Relaxed structures from a DFT study of these cases:
- an N dangling bond (backed by three Ga) with O in place of the N near the interface of Si3N4 on the polar faces of GaN
- an N dangling bond (backed by three Ga) near the interface of Si3N4 on the polar faces of GaN

They can include metastable forms and reference structures, such as a clean host or a free molecule. Learned potentials proposed many of the starting structures, and made any amorphous part.

A periodic cell (Ga75H20N145OSi50), relaxed in r2SCAN:
291
Lattice="11.4786 0 0 -0.4415 11.4701 0 -0.2932 -0.2245 23.9293" pbc="T T T"
H 7.297 10.265 0.005
N 10.163 1.23 0.442
N 0.029 6.622 0.551
N 9.186 4.417 0.693
N 1.687 0.42 0.836
N 7 1.956 0.797
N 3.842 2.709 0.842
N 0.765 3.562 0.84
N 6.144 4.984 0.768
N 2.179 8.845 0.824
N 10.53 9.614 0.771
N 4.308 11.083 0.778
N 3.059 5.769 0.864
N 5.288 8.057 0.874
O 8.319 7.311 1.03
N 7.437 10.376 0.998
Ga 8.744 2.492 1.251
Ga 10.13 7.823 1.331
Ga 9.243 10.967 1.314
Ga 6.541 0.254 1.433
Ga 0.408 1.672 1.356
Ga 5.697 3.161 1.407
Ga 10.956 4.867 1.427
Ga 4.754 6.25 1.416
Ga 1.787 7.022 1.368
Ga 0.843 10.167 1.374
Ga 3.375 0.891 1.451
Ga 2.586 4.079 1.469
Ga 7.847 5.536 1.486
Ga 7.021 8.586 1.519
Ga 3.933 9.326 1.48
N 0.361 1.733 3.334
N 8.802 2.496 3.268
N 10.971 4.823 3.345
N 10.112 7.837 3.299
N 9.228 10.93 3.292
N 6.541 0.184 3.388
N 3.478 0.938 3.401
N 5.657 3.249 3.367
N 2.574 3.994 3.409
N 7.875 5.531 3.397
N 4.819 6.306 3.383
N 1.697 7.081 3.351
N 7.009 8.599 3.434
N 3.918 9.352 3.4
N 0.82 10.112 3.351
Ga 1.685 0.44 3.983
Ga 10.097 1.227 3.99
Ga 7.017 1.984 3.954
Ga 3.904 2.723 4.027
Ga 0.808 3.5 4
Ga 9.217 4.254 3.991
Ga 6.1 5.017 4.027
Ga 3.028 5.799 3.985
Ga -0.048 6.595 4.015
Ga 8.356 7.326 4.002
Ga 5.239 8.075 4.048
Ga 2.129 8.854 4.015
Ga 10.536 9.636 3.969
Ga 7.461 10.412 3.993
Ga 4.351 11.147 4.046
N 7.011 1.979 5.926
N 9.219 4.266 5.939
N 3.025 5.798 5.948
N 8.347 7.337 5.948
N 10.532 9.639 5.929
N 7.458 10.404 5.948
N 1.69 0.449 5.956
N 10.096 1.216 5.953
N 3.905 2.735 5.977
N 0.813 3.503 5.955
N 6.116 5.024 5.965
N -0.063 6.576 5.961
N 5.232 8.088 5.983
N 2.135 8.869 5.964
N 4.347 11.152 5.991
Ga 6.564 0.199 6.593
Ga 3.449 0.957 6.618
Ga 0.383 1.723 6.623
Ga 8.766 2.483 6.587
Ga 5.676 3.234 6.593
Ga 2.58 4.016 6.601
Ga 10.984 4.782 6.593
Ga 7.887 5.548 6.562
Ga 4.787 6.294 6.6
Ga 1.715 7.08 6.593
Ga 10.104 7.871 6.598
Ga 7.009 8.617 6.572
Ga 3.899 9.364 6.607
Ga 0.812 10.143 6.617
Ga 9.219 10.903 6.605
N 8.761 2.491 8.539
N 5.669 3.231 8.544
N 10.995 4.786 8.544
N 7.882 5.561 8.499
N 4.79 6.285 8.546
N 1.719 7.084 8.534
N 10.111 7.9 8.548
N 6.999 8.622 8.516
N 3.894 9.352 8.547
N 6.551 0.189 8.556
N 3.448 0.961 8.574
N 0.391 1.723 8.596
N 2.58 4.014 8.559
N 0.819 10.143 8.589
N 9.217 10.904 8.566
Ga 9.207 4.297 9.129
Ga -0.052 6.597 9.14
Ga 8.337 7.35 9.121
Ga 5.237 8.079 9.14
Ga 10.088 1.222 9.196
Ga 6.995 1.973 9.189
Ga 3.899 2.745 9.217
Ga 0.835 3.51 9.243
Ga 6.131 5.013 9.157
Ga 3.015 5.796 9.2
Ga 2.136 8.855 9.222
Ga 7.446 10.392 9.186
Ga 4.321 11.136 9.174
Ga 1.709 0.437 9.283
Ga 10.548 9.675 9.283
N 8.346 7.375 11.036
N 10.065 1.24 11.136
N 9.199 4.338 11.053
N 6.143 4.982 11.108
N 3.006 5.8 11.146
N -0.058 6.633 11.059
N 5.247 8.045 11.076
N 4.279 11.091 11.111
N 6.995 1.958 11.157
N 3.897 2.754 11.172
N 0.829 3.525 11.241
N 2.147 8.83 11.18
N 7.431 10.392 11.155
N 1.719 0.425 11.265
N 10.556 9.74 11.316
Ga 6.477 0.152 11.716
Ga 8.776 2.562 11.7
Ga 10.962 4.866 11.657
Ga 7.872 5.621 11.717
Ga 4.798 6.25 11.706
Ga 10.093 7.895 11.735
Ga 7 8.584 11.704
Ga 5.669 3.215 11.776
Ga 1.676 7.048 11.82
Ga 3.933 9.28 11.751
Ga 3.491 0.961 11.864
Ga 0.353 1.709 11.855
Ga 2.604 4.05 11.926
Ga 9.128 10.997 11.868
Ga 0.93 10.102 12.012
H 3.76 1.114 13.444
H 0.211 1.519 13.392
N 6.103 -0.009 13.548
N 8.947 2.949 13.552
N 10.793 5.199 13.59
N 8.082 5.775 13.634
N 5.013 6.1 13.602
N 9.997 7.819 13.633
N 6.984 8.28 13.595
N 1.401 7.124 13.743
N 4.058 8.679 13.744
N 2.948 4.274 13.802
N 9.027 -0.011 13.934
N 5.577 3.131 13.866
H -0.015 4.535 14.009
N 1.564 9.813 13.963
H 6.549 3.381 14.088
Si 9.15 4.571 14.084
H 4.263 9.616 14.125
Si 8.401 7.418 14.153
Si 5.496 7.608 14.197
Si -0.219 6.836 14.272
Si 4.555 4.647 14.357
H 0.445 2.658 14.459
Si 2.383 8.334 14.484
H 9.325 10.962 14.484
Si 5.599 1.324 14.576
Si 6.96 11.167 14.619
Si 8.836 1.711 14.712
N 0.549 3.398 15.159
N 7.256 1.368 15.278
Si 2.172 3.905 15.271
Si 0.892 10.594 15.258
N 1.519 0.802 15.509
N 10.667 10.64 15.685
N 9.2 4.326 15.752
N 4.655 0.455 15.904
N 10.095 1.834 15.913
N 3.365 2.736 15.851
N 5.693 7.645 15.909
N 8.468 7.855 15.861
N 6.589 10.168 15.93
N -0.39 6.789 16.023
N 4.707 4.831 16.089
Si 10.61 3.458 16.18
N 2.804 8.04 16.173
Si -0.105 0.802 16.286
Si 3.018 1.174 16.282
H 9.034 5.114 16.364
N 1.95 5.254 16.403
Si 7.038 8.583 16.448
Si 9.803 7.584 16.909
Si 4.375 7.924 16.904
N 1.287 10.024 16.901
Si 5.27 10.861 16.92
Si 4.536 3.339 16.983
H 6.421 2.058 17.063
Si 3.446 5.392 17.206
Si 0.497 5.752 17.162
Si -0.365 10.195 17.308
N 4.248 9.575 17.533
N 11.069 4.21 17.62
Si 2.51 9.165 17.607
N 5.696 2.36 17.72
N 2.594 1.35 17.932
H 6.804 6.06 17.876
N -0.144 0.317 18.009
N 10.301 8.914 17.953
N 9.393 6.438 18.104
N 4.063 6.696 18.105
N 6.855 0.119 18.171
N 3.497 4 18.201
N 7.089 8.763 18.16
H 2.05 0.608 18.346
H 8.742 2.14 18.649
N 0.602 6.746 18.599
Si 7.926 6.003 18.826
Si 2.669 2.731 18.939
Si 7.373 10.36 18.88
N 9.64 2.207 19.123
Si 10.059 3.889 19.059
Si 5.917 1.273 19.151
N 8.354 4.43 19.349
N 2.106 8.849 19.341
Si 10.36 0.686 19.422
Si 10.562 6.516 19.39
N 8.977 10.674 19.506
Si 6.506 8.128 19.733
Si 10.105 9.294 19.66
Si 4.278 6.279 19.83
N 4.974 -0.06 19.949
Si 1.605 7.267 19.948
N 1.293 3.028 19.966
N 3.803 2.306 20.133
N 10.926 4.977 20.087
N 5.429 4.903 20.175
N 2.567 5.86 20.278
N 7.501 6.873 20.282
N 9.896 7.771 20.34
N 4.894 7.926 20.276
N 6.636 9.763 20.317
N 6.397 2.473 20.371
Si 7.116 4.035 20.445
N 2.141 0.32 20.512
Si 1.124 4.653 20.617
N -0.028 9.89 20.606
Si 1.717 10.065 20.588
Si 3.774 0.743 20.798
Si 4.894 3.369 20.761
Si 4.783 9.742 20.803
N 10.987 0.943 21.138
Si 1.129 1.599 21.056
H -0.388 10.7 21.127
Si 8.692 7.399 21.52
H 0.165 8.233 21.53
N 0.708 7.37 21.572
N 3.139 9.878 21.678
Si 7.267 10.126 21.91
N 8.352 0.323 22.133
N 7.366 4.3 22.181
N 0.778 4.831 22.328
N 8.242 8.813 22.32
N 4.522 3.637 22.423
N 9.55 6.037 22.382
N 5.533 10.159 22.401
N 4.077 0.939 22.476
H 7.548 0.871 22.46
Si 9.8 1.272 22.495
N 1.676 2.302 22.541
N 10.12 3.044 22.531
H 5.492 6.122 22.569
Si -0.163 6.237 22.652
Si 8.969 4.412 22.844
Si 5.793 4.727 22.945
Si 3.43 2.406 23.048
Si 0.382 3.354 23.047
Si 4.053 10.827 22.957
H 1.94 8.613 23.73
H 10.143 9.379 23.679
H 5.021 7.878 23.783

A periodic cell (Ga75H20N145OSi50, charge +1, net moment 1 μB), relaxed in r2SCAN:
291
Lattice="11.4786 0 0 -0.4415 11.4701 0 -0.2932 -0.2245 23.9293" pbc="T T T"
H 7.294 10.263 0.005
N 10.163 1.231 0.441
N 0.029 6.624 0.551
N 9.185 4.418 0.693
N 6.998 1.957 0.794
N 3.842 2.711 0.842
N 0.764 3.564 0.841
N 6.142 4.985 0.769
N 2.179 8.847 0.82
N 10.529 9.615 0.767
N 4.307 11.086 0.778
N 1.686 0.427 0.869
N 3.057 5.77 0.883
N 5.287 8.059 0.873
O 8.318 7.311 1.027
N 7.436 10.377 0.997
Ga 8.74 2.494 1.253
Ga 10.127 7.824 1.332
Ga 9.241 10.967 1.314
Ga 6.544 0.255 1.435
Ga 0.394 1.683 1.363
Ga 5.699 3.163 1.411
Ga 10.953 4.869 1.43
Ga 4.761 6.254 1.419
Ga 1.779 7.029 1.373
Ga 0.839 10.157 1.374
Ga 3.389 0.896 1.459
Ga 2.582 4.071 1.474
Ga 7.847 5.538 1.489
Ga 7.021 8.587 1.52
Ga 3.934 9.327 1.481
N 0.36 1.733 3.336
N 8.801 2.495 3.268
N 10.97 4.823 3.346
N 10.111 7.837 3.298
N 0.82 10.114 3.347
N 9.227 10.93 3.291
N 6.54 0.184 3.389
N 3.477 0.938 3.404
N 5.657 3.249 3.368
N 2.573 3.995 3.411
N 7.874 5.531 3.398
N 4.816 6.306 3.383
N 1.697 7.081 3.351
N 7.008 8.598 3.434
N 3.917 9.353 3.4
Ga 1.684 0.44 3.987
Ga 10.094 1.226 3.991
Ga 7.016 1.983 3.957
Ga 3.905 2.725 4.031
Ga 0.806 3.501 4.004
Ga 9.215 4.253 3.992
Ga 6.1 5.016 4.029
Ga 3.027 5.799 3.99
Ga -0.05 6.595 4.016
Ga 8.355 7.326 4.003
Ga 5.239 8.075 4.049
Ga 2.13 8.855 4.016
Ga 10.534 9.636 3.968
Ga 7.461 10.411 3.994
Ga 4.352 11.146 4.049
N 7.01 1.977 5.928
N 9.218 4.264 5.94
N 8.346 7.336 5.948
N 10.533 9.638 5.928
N 7.457 10.403 5.948
N 1.69 0.447 5.957
N 10.096 1.215 5.954
N 3.904 2.733 5.98
N 0.812 3.501 5.957
N 6.114 5.023 5.967
N 3.024 5.797 5.951
N -0.063 6.574 5.962
N 5.231 8.086 5.984
N 2.134 8.867 5.964
N 4.346 11.15 5.992
Ga 6.564 0.197 6.593
Ga 3.449 0.954 6.619
Ga 0.382 1.721 6.623
Ga 8.765 2.482 6.587
Ga 5.676 3.232 6.594
Ga 2.579 4.014 6.602
Ga 10.983 4.781 6.593
Ga 7.887 5.546 6.561
Ga 4.786 6.293 6.601
Ga 1.714 7.079 6.593
Ga 10.104 7.869 6.596
Ga 7.008 8.615 6.571
Ga 3.899 9.362 6.607
Ga 0.811 10.141 6.617
Ga 9.218 10.901 6.603
N 8.761 2.488 8.54
N 5.669 3.228 8.548
N 10.994 4.783 8.546
N 7.881 5.558 8.5
N 1.72 7.08 8.538
N 10.11 7.897 8.548
N 6.998 8.619 8.516
N 3.894 9.348 8.548
N 6.55 0.186 8.557
N 3.447 0.958 8.576
N 0.391 1.72 8.598
N 2.579 4.011 8.564
N 4.788 6.281 8.55
N 0.819 10.141 8.59
N 9.217 10.902 8.565
Ga 9.206 4.293 9.126
Ga -0.054 6.595 9.138
Ga 8.336 7.347 9.118
Ga 5.237 8.076 9.137
Ga 10.088 1.219 9.194
Ga 6.997 1.969 9.185
Ga 3.899 2.74 9.213
Ga 0.832 3.506 9.24
Ga 6.131 5.011 9.154
Ga 3.014 5.792 9.199
Ga 2.136 8.852 9.219
Ga 7.447 10.389 9.181
Ga 4.321 11.133 9.171
Ga 1.708 0.434 9.282
Ga 10.547 9.671 9.278
N 8.345 7.371 11.035
N 10.066 1.237 11.137
N 9.198 4.334 11.052
N 6.143 4.979 11.112
N -0.059 6.63 11.06
N 5.246 8.04 11.077
N 4.28 11.086 11.11
N 6.995 1.953 11.157
N 3.898 2.747 11.178
N 0.829 3.522 11.245
N 3.006 5.792 11.157
N 2.146 8.824 11.181
N 7.433 10.386 11.152
N 1.718 0.421 11.269
N 10.555 9.735 11.314
Ga 6.48 0.145 11.708
Ga 8.777 2.559 11.697
Ga 10.958 4.864 11.653
Ga 7.875 5.619 11.714
Ga 4.802 6.247 11.701
Ga 10.091 7.892 11.73
Ga 7 8.582 11.7
Ga 3.932 9.276 11.745
Ga 5.674 3.211 11.764
Ga 1.672 7.046 11.815
Ga 3.492 0.949 11.863
Ga 0.351 1.704 11.856
Ga 2.606 4.037 11.902
Ga 9.13 10.992 11.862
Ga 0.925 10.096 12.004
H 3.768 1.112 13.444
H 0.211 1.532 13.397
N 6.114 -0.019 13.543
N 8.94 2.947 13.552
N 10.783 5.198 13.588
N 8.071 5.773 13.636
N 5.002 6.098 13.608
N 9.995 7.815 13.631
N 6.98 8.279 13.593
N 1.408 7.1 13.749
N 4.055 8.673 13.745
N 2.972 4.254 13.825
N 9.035 -0.016 13.932
N 5.586 3.126 13.881
H -0.029 4.531 14.003
N 1.554 9.793 13.963
H 6.565 3.367 14.084
Si 9.14 4.569 14.085
H 4.258 9.612 14.123
Si 8.398 7.417 14.154
Si 5.493 7.614 14.199
Si -0.226 6.83 14.272
Si 4.598 4.641 14.377
H 0.449 2.672 14.458
Si 2.383 8.325 14.488
H 9.335 10.957 14.479
Si 5.623 1.313 14.566
Si 6.972 11.155 14.614
Si 8.842 1.704 14.707
N 0.542 3.413 15.16
N 7.265 1.358 15.277
Si 2.145 3.938 15.304
Si 0.889 10.587 15.255
N 1.524 0.799 15.498
N 10.668 10.643 15.685
N 9.191 4.327 15.754
N 4.657 0.478 15.893
N 10.099 1.837 15.909
N 3.333 2.771 15.869
N 5.692 7.643 15.91
N 8.467 7.856 15.861
N 6.587 10.166 15.928
N -0.392 6.791 16.023
N 4.725 4.834 16.101
Si 10.6 3.464 16.185
N 2.805 8.037 16.176
Si -0.104 0.802 16.283
Si 3.022 1.173 16.262
H 9.023 5.118 16.363
N 1.952 5.276 16.415
Si 7.038 8.581 16.451
Si 9.8 7.587 16.911
Si 4.377 7.934 16.906
N 1.287 10.026 16.898
Si 5.275 10.87 16.917
Si 4.557 3.351 16.997
H 6.431 2.06 17.065
Si 3.453 5.407 17.215
Si 0.488 5.763 17.17
Si -0.365 10.197 17.309
N 4.244 9.587 17.523
N 11.071 4.216 17.62
Si 2.508 9.169 17.608
N 5.7 2.358 17.719
N 2.599 1.36 17.915
H 6.807 6.06 17.876
N -0.135 0.322 18.007
N 10.3 8.917 17.952
N 9.395 6.441 18.107
N 4.072 6.704 18.11
N 6.854 0.123 18.169
N 3.496 3.999 18.194
N 7.087 8.765 18.161
H 2.002 0.635 18.292
N 0.599 6.753 18.603
H 8.739 2.145 18.66
Si 7.928 6.004 18.828
Si 2.67 2.728 18.943
Si 7.374 10.362 18.88
N 9.644 2.21 19.119
Si 10.06 3.892 19.063
Si 5.918 1.271 19.159
N 2.11 8.851 19.339
Si 10.362 0.69 19.421
N 8.357 4.432 19.351
Si 10.561 6.52 19.396
N 8.979 10.679 19.501
Si 6.509 8.132 19.737
Si 10.104 9.298 19.66
Si 4.283 6.286 19.839
N 4.977 -0.061 19.949
Si 1.606 7.271 19.95
N 1.299 3.03 19.968
N 3.815 2.304 20.121
N 10.931 4.979 20.088
N 5.427 4.903 20.169
N 2.569 5.861 20.273
N 7.502 6.874 20.284
N 9.893 7.776 20.343
N 4.897 7.931 20.28
N 6.638 9.767 20.318
N 6.401 2.475 20.371
Si 7.121 4.035 20.447
N 2.142 0.326 20.498
Si 1.128 4.656 20.619
N -0.026 9.893 20.603
Si 1.718 10.069 20.582
Si 3.775 0.741 20.796
Si 4.897 3.37 20.762
Si 4.785 9.744 20.806
N 10.987 0.943 21.136
Si 1.128 1.598 21.056
H -0.387 10.701 21.126
Si 8.691 7.401 21.526
H 0.168 8.235 21.531
N 0.708 7.37 21.57
N 3.137 9.885 21.675
Si 7.268 10.13 21.912
N 8.351 0.327 22.132
N 7.365 4.303 22.182
N 0.783 4.831 22.331
N 8.241 8.816 22.322
N 4.519 3.639 22.421
N 9.551 6.038 22.381
N 5.533 10.162 22.402
N 4.075 0.941 22.473
H 7.549 0.873 22.467
Si 9.798 1.274 22.496
N 1.672 2.295 22.544
N 10.121 3.046 22.529
H 5.488 6.121 22.566
Si -0.162 6.238 22.654
Si 8.969 4.413 22.846
Si 5.793 4.729 22.947
Si 3.43 2.407 23.05
Si 0.379 3.354 23.048
Si 4.054 10.83 22.957
H 1.941 8.612 23.727
H 10.138 9.378 23.676
H 5.021 7.879 23.782

A periodic cell (Ga75H20N145OSi50), relaxed in HSE06:
291
Lattice="11.4786 0 0 -0.4415 11.4701 0 -0.2932 -0.2245 23.9293" pbc="T T T"
H 7.3 10.257 0.005
N 10.165 1.23 0.442
N 0.025 6.623 0.545
N 9.186 4.418 0.69
N 7.002 1.954 0.817
N 3.843 2.708 0.838
N 0.766 3.562 0.836
N 6.144 4.983 0.766
N 2.177 8.845 0.83
N 10.529 9.614 0.779
N 4.311 11.079 0.771
N 1.687 0.419 0.856
N 3.058 5.769 0.884
N 5.289 8.056 0.883
O 8.321 7.312 1.046
N 7.438 10.373 0.997
Ga 8.746 2.492 1.252
Ga 10.131 7.823 1.337
Ga 9.242 10.966 1.317
Ga 6.543 0.249 1.434
Ga 3.38 0.891 1.449
Ga 0.409 1.674 1.357
Ga 5.696 3.162 1.407
Ga 10.957 4.867 1.422
Ga 4.755 6.249 1.42
Ga 1.783 7.022 1.37
Ga 0.842 10.166 1.384
Ga 2.586 4.075 1.47
Ga 7.847 5.535 1.485
Ga 7.021 8.586 1.528
Ga 3.933 9.325 1.483
N 0.36 1.733 3.336
N 8.804 2.495 3.27
N 10.971 4.823 3.341
N 10.112 7.835 3.304
N 9.227 10.929 3.295
N 6.541 0.181 3.39
N 3.48 0.936 3.401
N 5.657 3.249 3.368
N 2.574 3.991 3.411
N 7.876 5.529 3.397
N 4.82 6.305 3.387
N 1.695 7.08 3.354
N 7.01 8.598 3.441
N 3.918 9.351 3.403
N 0.819 10.111 3.358
Ga 1.686 0.44 3.98
Ga 10.097 1.227 3.991
Ga 7.017 1.982 3.951
Ga 3.905 2.722 4.027
Ga 0.807 3.499 4
Ga 9.218 4.253 3.991
Ga 6.102 5.015 4.029
Ga 3.028 5.797 3.982
Ga -0.049 6.593 4.017
Ga 8.356 7.323 4.004
Ga 2.129 8.852 4.018
Ga 10.535 9.635 3.973
Ga 7.462 10.411 3.998
Ga 4.351 11.146 4.048
Ga 5.239 8.073 4.051
N 7.011 1.977 5.926
N 9.219 4.264 5.939
N 3.025 5.797 5.947
N 10.531 9.637 5.933
N 1.691 0.448 5.956
N 10.096 1.214 5.955
N 3.905 2.733 5.977
N 0.812 3.502 5.955
N 6.116 5.022 5.967
N -0.064 6.574 5.963
N 8.346 7.335 5.95
N 5.232 8.086 5.986
N 2.135 8.866 5.966
N 7.458 10.402 5.952
N 4.348 11.149 5.993
Ga 6.564 0.198 6.594
Ga 3.45 0.955 6.618
Ga 0.383 1.722 6.622
Ga 8.765 2.482 6.586
Ga 5.677 3.232 6.592
Ga 2.581 4.015 6.599
Ga 10.984 4.78 6.594
Ga 7.887 5.545 6.563
Ga 4.786 6.292 6.6
Ga 1.715 7.077 6.593
Ga 10.104 7.868 6.599
Ga 7.009 8.615 6.574
Ga 3.9 9.362 6.609
Ga 0.812 10.142 6.616
Ga 9.218 10.901 6.607
N 8.76 2.49 8.539
N 5.669 3.229 8.544
N 10.994 4.784 8.545
N 7.882 5.559 8.501
N 4.79 6.282 8.547
N 1.719 7.081 8.535
N 10.11 7.896 8.55
N 6.999 8.62 8.519
N 3.895 9.349 8.549
N 6.551 0.187 8.557
N 3.449 0.958 8.574
N 0.391 1.721 8.594
N 2.58 4.012 8.558
N 0.818 10.14 8.588
N 9.216 10.901 8.569
Ga 9.207 4.294 9.129
Ga -0.052 6.595 9.14
Ga 8.336 7.347 9.122
Ga 5.236 8.075 9.141
Ga 10.088 1.221 9.193
Ga 6.995 1.971 9.188
Ga 3.899 2.743 9.215
Ga 0.836 3.508 9.24
Ga 6.13 5.01 9.157
Ga 3.015 5.794 9.201
Ga 2.135 8.852 9.22
Ga 7.445 10.39 9.188
Ga 4.322 11.133 9.175
Ga 1.709 0.434 9.279
Ga 10.547 9.672 9.283
N 8.344 7.371 11.037
N 10.064 1.238 11.134
N 9.2 4.335 11.054
N 6.143 4.978 11.109
N 3.006 5.799 11.147
N -0.059 6.63 11.061
N 5.247 8.04 11.078
N 4.282 11.085 11.112
N 6.994 1.956 11.156
N 3.896 2.752 11.171
N 0.83 3.525 11.236
N 2.146 8.828 11.179
N 7.43 10.389 11.16
N 1.717 0.42 11.258
N 10.554 9.736 11.317
Ga 6.477 0.153 11.719
Ga 8.775 2.559 11.699
Ga 10.962 4.862 11.656
Ga 7.873 5.617 11.717
Ga 4.799 6.244 11.708
Ga 10.09 7.891 11.735
Ga 6.999 8.58 11.707
Ga 3.932 9.274 11.748
Ga 0.355 1.707 11.845
Ga 5.666 3.211 11.775
Ga 1.674 7.047 11.82
Ga 3.49 0.956 11.859
Ga 2.606 4.048 11.924
Ga 9.129 10.996 11.863
Ga 0.929 10.1 12.007
H 3.735 1.106 13.442
H 0.217 1.517 13.389
N 6.109 0.011 13.554
N 8.948 2.947 13.551
N 10.797 5.195 13.59
N 8.085 5.768 13.633
N 5.016 6.089 13.605
N 9.991 7.81 13.633
N 6.98 8.269 13.597
N 1.394 7.129 13.743
N 4.055 8.67 13.743
N 2.946 4.276 13.803
N 9.027 -0.003 13.941
N 5.574 3.125 13.875
H -0.016 4.532 14.013
N 1.562 9.812 13.963
H 6.543 3.38 14.093
Si 9.156 4.568 14.081
H 4.263 9.603 14.126
Si 8.397 7.408 14.155
Si 5.492 7.599 14.197
Si -0.224 6.833 14.27
Si 4.549 4.64 14.363
H 0.455 2.654 14.472
Si 2.379 8.335 14.484
H 9.323 10.973 14.491
Si 5.611 1.336 14.589
Si 6.962 11.18 14.626
Si 8.843 1.715 14.716
N 0.555 3.398 15.165
N 7.264 1.374 15.29
Si 2.175 3.913 15.277
Si 0.897 10.595 15.26
N 1.525 0.802 15.514
N 9.206 4.322 15.747
N 10.674 10.647 15.684
N 4.661 0.469 15.906
N 10.106 1.837 15.911
N 3.366 2.744 15.851
N 5.691 7.646 15.907
N 8.465 7.851 15.861
N 6.588 10.172 15.929
N -0.396 6.785 16.02
N 4.697 4.833 16.093
Si 10.615 3.461 16.179
N 2.804 8.042 16.173
Si -0.095 0.804 16.287
Si 3.024 1.181 16.283
H 9.038 5.106 16.36
N 1.944 5.256 16.41
Si 7.035 8.585 16.442
Si 9.801 7.582 16.907
Si 4.376 7.929 16.902
N 1.286 10.025 16.899
Si 5.272 10.867 16.919
Si 4.53 3.343 16.987
H 6.41 2.052 17.066
Si 3.44 5.396 17.209
Si 0.487 5.753 17.162
Si -0.365 10.198 17.306
N 4.244 9.579 17.523
N 11.064 4.218 17.619
Si 2.511 9.164 17.601
N 5.685 2.357 17.72
N 2.593 1.36 17.929
H 6.804 6.07 17.882
N 10.299 8.915 17.945
N -0.141 0.317 18.007
N 9.396 6.437 18.105
N 4.06 6.702 18.104
N 6.843 0.124 18.171
N 3.498 4.006 18.208
N 7.085 8.769 18.155
H 2.048 0.619 18.342
N 0.599 6.75 18.595
H 8.739 2.15 18.68
Si 7.93 6.009 18.829
Si 2.675 2.733 18.944
Si 7.368 10.365 18.873
N 9.651 2.216 19.121
Si 10.061 3.898 19.057
Si 5.902 1.281 19.15
N 2.109 8.849 19.334
Si 10.365 0.691 19.42
N 8.357 4.437 19.353
Si 10.564 6.521 19.39
N 8.976 10.681 19.495
Si 10.102 9.3 19.648
Si 6.506 8.133 19.727
Si 4.278 6.284 19.825
N 4.976 -0.06 19.949
Si 1.603 7.269 19.939
N 1.302 3.036 19.969
N 3.814 2.299 20.129
N 10.932 4.983 20.085
N 5.428 4.909 20.185
N 2.565 5.866 20.273
N 7.501 6.877 20.28
N 9.893 7.779 20.335
N 4.896 7.932 20.269
N 6.636 9.767 20.311
N 6.397 2.484 20.364
Si 7.111 4.048 20.444
N 2.14 0.324 20.504
Si 1.128 4.663 20.614
N -0.026 9.896 20.588
Si 1.719 10.068 20.574
Si 3.773 0.735 20.8
Si 4.897 3.369 20.761
Si 4.786 9.749 20.796
N 10.991 0.945 21.138
Si 1.133 1.606 21.053
H -0.382 10.705 21.107
Si 8.69 7.404 21.513
H 0.15 8.224 21.502
N 0.697 7.366 21.554
N 3.143 9.892 21.663
Si 7.271 10.127 21.902
N 8.361 0.319 22.135
N 7.367 4.303 22.18
N 0.777 4.833 22.326
N 8.239 8.814 22.315
H 7.555 0.871 22.443
N 4.524 3.632 22.422
N 9.547 6.039 22.376
N 5.536 10.162 22.391
N 4.074 0.938 22.476
Si 9.806 1.271 22.499
N 1.677 2.305 22.539
N 10.122 3.043 22.533
H 5.485 6.118 22.569
Si -0.169 6.235 22.642
Si 8.971 4.413 22.842
Si 5.793 4.724 22.941
Si 4.057 10.828 22.949
Si 3.43 2.405 23.045
Si 0.382 3.355 23.043
H 1.936 8.617 23.74
H 10.144 9.378 23.69
H 5.025 7.875 23.794
